Relaxed surfaces of Zn4SeS3 (P-43m)

Miller indices refer to the conventional cell with roughly a = 5.5 Å. A slab's termination, or an adsorbate's site, needn't be the most stable one. Unless it was free, the lattice is the bulk crystal's, which may come from another functional.

A (210) slab (30 S, 10 Se and 40 Zn atoms), relaxed in r2SCAN:
80
Lattice="10.9161 0 0 0 12.2046 0 0 0 26.1446" pbc="T T F"
S 2.735 4.831 6.764
S 10.79 10.828 6.806
Zn 1.863 6.518 7.798
Zn 10 0.311 7.905
Se 0.088 2.466 7.936
Se 5.652 2.511 7.872
S 8.277 8.564 8.044
S 2.81 8.543 8.091
Zn 3.983 1.119 8.412
Zn 1.226 10.16 8.401
Zn 3.942 4.24 8.495
Zn 6.654 7.264 8.543
Zn 9.886 4.078 9.186
Zn 7.301 10.262 9.168
S 0 6.121 9.319
S 8.211 0.085 9.444
S 2.551 12.13 9.489
S 5.264 6.012 9.586
Zn 1.259 1.889 9.981
Zn 6.757 1.885 9.952
Zn 3.85 7.946 10.003
Zn 9.54 7.889 9.981
S 2.725 3.648 10.564
S 8.137 3.679 10.624
Se 0 9.775 10.604
Se 5.423 9.777 10.595
Zn 1.393 5.503 11.117
Zn 6.822 5.505 11.304
Zn 9.526 11.639 11.29
Zn 3.989 11.66 11.283
S 5.411 1.24 11.788
S 8.164 7.334 11.841
S 10.879 1.25 11.858
S 2.646 7.332 11.89
Zn 3.993 3.008 12.409
Zn 9.459 3 12.465
Zn 1.303 9.141 12.531
Zn 6.811 9.129 12.519
Se 10.869 4.908 12.998
Se 5.411 4.855 13.147
S 2.68 10.976 13.084
S 8.138 10.993 13.061
Zn 1.353 0.634 13.625
Zn 6.761 0.623 13.614
Zn 4.001 6.763 13.68
Zn 9.451 6.756 13.735
S 2.705 2.43 14.303
S 8.104 2.431 14.255
S 5.421 8.514 14.287
S 10.869 8.524 14.357
Zn 1.364 4.258 14.84
Zn 4.068 10.329 14.854
Zn 9.447 10.308 14.861
Zn 6.851 4.261 15.027
S 2.679 6.085 15.521
Se 5.458 12.193 15.541
Se 10.881 12.192 15.549
S 8.183 6.116 15.58
Zn 9.308 1.818 16.141
Zn 4.082 1.875 16.164
Zn 1.299 7.879 16.192
Zn 6.717 7.875 16.164
S 10.722 3.752 16.559
S 2.753 9.678 16.701
S 8.009 9.838 16.656
S 5.458 3.643 16.826
Zn 4.428 5.686 16.958
Zn 1.843 11.706 16.977
Zn 1.196 2.499 17.602
Zn 9.4 5.524 17.649
Zn 9.441 8.644 17.733
Zn 6.685 11.808 17.744
S 2.819 1.2 18.101
S 8.268 1.221 18.054
Se 5.546 7.297 18.208
Zn 4.542 9.452 18.24
Zn 7.321 3.246 18.346
Se 0.194 7.252 18.273
S 5.332 11.141 19.339
S 8.193 4.933 19.381

A (100) slab (9 S, 3 Se and 12 Zn atoms), relaxed in r2SCAN with the first 10 atoms held:
24
Lattice="5.4581 0 0 0 5.4581 0 0 0 30.3142" pbc="T T F"
Zn 1.399 1.399 12.428
Zn 4.059 4.059 12.428
S 2.729 0 13.758
S 0 2.729 13.758
Zn 4.059 1.399 15.088
Zn 1.399 4.059 15.088
Se 0 0 16.487
S 2.729 2.729 16.487
Zn 1.399 1.399 17.886
Zn 4.059 4.059 17.886
Zn 4.139 4.139 8.043
S 2.596 0.127 8.242
S 0.127 2.596 8.242
Zn 4.045 1.409 9.611
Zn 1.409 4.045 9.611
S 2.734 2.734 11.038
Se 5.453 5.453 11.02
S 2.723 0.01 19.214
S 0.01 2.723 19.214
Zn 4.095 1.369 20.56
Zn 1.369 4.095 20.56
S 2.881 2.881 21.905
Se 5.277 5.277 22.108
Zn 1.396 1.396 22.217

A (331) slab (27 S, 9 Se and 36 Zn atoms), relaxed in r2SCAN with the first 24 atoms held:
72
Lattice="7.7189 0 0 3.8594 16.8229 0 0 0 24.3101" pbc="T T F"
Zn 7.719 15.982 10.727
Zn 1.979 7.492 10.758
Zn 5.74 7.492 10.758
Zn 3.859 15.96 10.822
S 1.93 0.443 11.079
S 5.789 0.443 11.079
S 3.859 8.854 11.079
Se 7.719 8.854 11.079
Zn 3.859 4.472 11.979
Zn 5.74 12.805 12.01
Zn 9.698 12.805 12.01
Zn 7.719 4.45 12.074
S 1.93 5.755 12.331
S 5.789 5.755 12.331
S 3.859 14.167 12.331
Se 7.719 14.167 12.331
Zn 3.859 9.785 13.231
Zn 1.881 1.294 13.263
Zn 5.838 1.294 13.263
Zn 7.719 9.762 13.326
Se 3.859 2.656 13.584
S 7.719 2.656 13.584
S 5.789 11.068 13.584
S 9.649 11.068 13.584
Se 3.859 9.949 7.058
S 1.973 1.456 7.2
S 5.746 1.456 7.2
S 7.719 9.852 7.186
Zn 7.719 0.442 7.442
Zn 3.859 0.284 7.458
Zn 5.814 8.725 7.473
Zn 9.624 8.725 7.473
S 1.956 6.641 8.425
S 5.763 6.641 8.425
Se 3.859 15.043 8.362
S 7.719 15.032 8.432
Zn 3.859 5.426 8.705
Zn 7.719 5.535 8.72
Zn 5.836 13.825 8.785
Zn 9.601 13.825 8.785
Zn 7.719 10.609 9.419
Zn 1.992 2.115 9.471
Zn 5.727 2.115 9.471
Zn 3.859 10.546 9.474
S 3.859 3.492 9.775
Se 7.719 3.48 9.777
S 5.781 11.866 9.798
S 9.657 11.866 9.798
Zn 1.878 6.534 14.696
Zn 5.84 6.534 14.696
Zn 3.859 14.996 14.689
S 5.78 16.342 14.739
S 9.658 16.342 14.739
Se 3.859 7.933 14.778
S 7.719 7.927 14.753
Zn 7.719 15.027 14.766
Zn 7.719 3.624 15.978
Zn 3.859 3.681 16.038
Zn 5.826 12.038 15.957
Zn 9.612 12.038 15.957
S 1.908 4.87 16.174
S 5.811 4.87 16.174
S 7.719 13.295 16.164
Se 3.859 13.352 16.346
Zn 1.954 0.888 16.603
Zn 5.765 0.888 16.603
Zn 7.719 9.29 16.623
Zn 3.859 9.407 16.702
S 3.859 1.768 17.365
S 5.827 10.203 17.393
S 9.611 10.203 17.393
Se 7.719 1.755 17.561

A (110) slab (18 S, 6 Se and 24 Zn atoms), relaxed in r2SCAN:
48
Lattice="7.7189 0 0 0 10.9161 0 0 0 25.6164" pbc="T T F"
S 1.972 8.173 6.924
S 5.746 8.173 6.924
Zn 0 9.053 7.416
Zn 3.859 9.206 7.493
Se 0 5.332 8.686
Se 0 0.135 8.837
S 3.859 5.434 8.818
Zn 1.965 6.716 8.792
Zn 5.754 6.716 8.792
S 3.859 0.101 8.955
Zn 1.981 1.241 9.513
Zn 5.738 1.241 9.513
Zn 3.859 4.264 10.73
Zn 0 4.289 10.798
S 1.905 8.24 10.77
S 5.814 8.24 10.77
Zn 3.859 9.485 10.909
Zn 0 9.577 10.947
S 1.928 2.891 10.998
S 5.791 2.891 10.998
Zn 1.873 6.967 12.704
Zn 5.846 6.967 12.704
S 0 0.096 12.809
Se 3.859 0.095 12.8
S 0 5.554 12.807
Se 3.859 5.553 12.816
Zn 1.873 1.509 12.912
Zn 5.846 1.509 12.912
S 1.928 8.349 14.618
S 5.791 8.349 14.618
Zn 3.859 4.027 14.707
Zn 0 4.118 14.669
S 1.905 2.782 14.847
S 5.814 2.782 14.847
Zn 0 9.747 14.818
Zn 3.859 9.723 14.886
Zn 1.981 6.699 16.103
Zn 5.738 6.699 16.103
S 3.859 5.559 16.661
Zn 1.965 1.258 16.825
Zn 5.754 1.258 16.825
Se 0 5.593 16.78
S 3.859 10.893 16.799
Se 0 10.79 16.931
Zn 3.859 3.747 18.123
Zn 0 3.595 18.201
S 1.972 2.715 18.692
S 5.746 2.715 18.692
